Relaxed crystal structures

CaMnSb3 (Pbcm), relaxed in r2SCAN:
{"group": "Pbcm", "cell": {"a": 13.436, "b": 6.108, "c": 6.285}, "sites": [["Ca", "4d", 0.1858, 0.0062, 0.25], ["Mn", "4c", 0.5946, 0.25, 0], ["Sb", "4c", 0.9957, 0.25, 0], ["Sb", "4d", 0.2841, 0.4892, 0.25], ["Sb", "4d", 0.4338, 0.1333, 0.25]]}

TiMoSb3 (P-4c2), relaxed in r2SCAN:
{"group": "P-4c2", "cell": {"a": 6.373, "c": 10.38}, "sites": [["Ti", "2c", 0, 0, 0], ["Ti", "2b", 0.5, 0.5, 0.25], ["Mo", "4i", 0, 0.5, 0.1254], ["Sb", "4e", 0.1706, 0.1706, 0.25], ["Sb", "8j", 0.342, 0.2166, 0.5864]]}

TaOsSb3 (P-4c2), relaxed in r2SCAN:
{"group": "P-4c2", "cell": {"a": 6.305, "c": 10.692}, "sites": [["Ta", "2c", 0, 0, 0], ["Ta", "2b", 0.5, 0.5, 0.25], ["Os", "4i", 0, 0.5, 0.0974], ["Sb", "4e", 0.1783, 0.1783, 0.25], ["Sb", "8j", 0.3375, 0.23, 0.5833]]}

VOsSb3 (P-4c2), relaxed in r2SCAN:
{"group": "P-4c2", "cell": {"a": 6.193, "c": 10.431}, "sites": [["V", "2c", 0, 0, 0], ["V", "2b", 0.5, 0.5, 0.25], ["Os", "4i", 0, 0.5, 0.1019], ["Sb", "4e", 0.1797, 0.1797, 0.25], ["Sb", "8j", 0.3362, 0.2292, 0.5861]]}

IrPtSb3 (R-3), relaxed in r2SCAN:
{"group": "R-3", "cell": {"a": 6.991, "c": 16.027}, "sites": [["Ir", "6c", 0, 0, 0.1582], ["Pt", "6c", 0, 0, 0.3461], ["Sb", "18f", 0.327, 0.0064, 0.249]]}

ThIrSb3 (Pbcm), relaxed in r2SCAN:
{"group": "Pbcm", "cell": {"a": 12.65, "b": 6.351, "c": 12.47}, "sites": [["Th", "4c", 0.6985, 0.25, 0], ["Th", "4d", 0.3056, 0.2735, 0.75], ["Ir", "8e", 0.1031, 0.0363, 0.8692], ["Sb", "4c", 0.9757, 0.25, 0], ["Sb", "4d", 0.7669, 0.2652, 0.75], ["Sb", "8e", 0.5029, 0.5202, 0.8762], ["Sb", "4c", 0.2365, 0.25, 0], ["Sb", "4d", 0.9403, 0.8946, 0.75]]}

ThPtSb3 (Pbcm), relaxed in r2SCAN:
{"group": "Pbcm", "cell": {"a": 12.666, "b": 6.463, "c": 12.564}, "sites": [["Th", "4c", 0.6945, 0.25, 0], ["Th", "4d", 0.3088, 0.2855, 0.75], ["Pt", "8e", 0.102, 0.0507, 0.8682], ["Sb", "4c", 0.9696, 0.25, 0], ["Sb", "4d", 0.7557, 0.2917, 0.75], ["Sb", "8e", 0.5032, 0.5257, 0.8764], ["Sb", "4c", 0.2423, 0.25, 0], ["Sb", "4d", 0.9375, 0.9155, 0.75]]}

LaPtSb3 (Pbcm), relaxed in r2SCAN:
{"group": "Pbcm", "cell": {"a": 13.088, "b": 6.422, "c": 12.6}, "sites": [["La", "4c", 0.6981, 0.25, 0], ["La", "4d", 0.3079, 0.2787, 0.75], ["Pt", "8e", 0.0985, 0.0552, 0.8687], ["Sb", "4c", 0.9702, 0.25, 0], ["Sb", "4d", 0.7793, 0.2728, 0.75], ["Sb", "8e", 0.5032, 0.5145, 0.8773], ["Sb", "4c", 0.2343, 0.25, 0], ["Sb", "4d", 0.9381, 0.923, 0.75]]}

ThOsSb3 (Pbcm), relaxed in r2SCAN:
{"group": "Pbcm", "cell": {"a": 12.636, "b": 6.328, "c": 12.463}, "sites": [["Th", "4c", 0.7039, 0.25, 0], ["Th", "4d", 0.3055, 0.2628, 0.75], ["Os", "8e", 0.1082, 0.0312, 0.8646], ["Sb", "4c", 0.9786, 0.25, 0], ["Sb", "4d", 0.7794, 0.2383, 0.75], ["Sb", "8e", 0.5014, 0.5142, 0.8765], ["Sb", "4c", 0.2351, 0.25, 0], ["Sb", "4d", 0.942, 0.8869, 0.75]]}

ThOsSb3 (Pbcm), relaxed in revTPSS:
{"group": "Pbcm", "cell": {"a": 12.498, "b": 6.326, "c": 12.451}, "sites": [["Th", "4c", 0.7066, 0.25, 0], ["Th", "4d", 0.3041, 0.2601, 0.75], ["Os", "8e", 0.111, 0.0285, 0.8641], ["Sb", "4c", 0.9795, 0.25, 0], ["Sb", "4d", 0.773, 0.2394, 0.75], ["Sb", "8e", 0.5015, 0.5145, 0.8766], ["Sb", "4c", 0.2387, 0.25, 0], ["Sb", "4d", 0.9416, 0.8883, 0.75]]}

PaOsSb3 (Pbcm), relaxed in r2SCAN:
{"group": "Pbcm", "cell": {"a": 12.168, "b": 6.292, "c": 12.339}, "sites": [["Pa", "4c", 0.7075, 0.25, 0], ["Pa", "4d", 0.3054, 0.2605, 0.75], ["Os", "8e", 0.1153, 0.0252, 0.8663], ["Sb", "4c", 0.9808, 0.25, 0], ["Sb", "4d", 0.761, 0.2372, 0.75], ["Sb", "8e", 0.5018, 0.5144, 0.877], ["Sb", "4c", 0.2463, 0.25, 0], ["Sb", "4d", 0.9405, 0.8874, 0.75]]}

LaIrSb3 (Pbcm), relaxed in r2SCAN:
{"group": "Pbcm", "cell": {"a": 13.17, "b": 6.303, "c": 12.441}, "sites": [["La", "4c", 0.6991, 0.25, 0], ["La", "4d", 0.3061, 0.2705, 0.75], ["Ir", "8e", 0.0989, 0.0392, 0.8678], ["Sb", "4c", 0.9759, 0.25, 0], ["Sb", "4d", 0.7878, 0.2527, 0.75], ["Sb", "8e", 0.5022, 0.5111, 0.8764], ["Sb", "4c", 0.2266, 0.25, 0], ["Sb", "4d", 0.9404, 0.8979, 0.75]]}
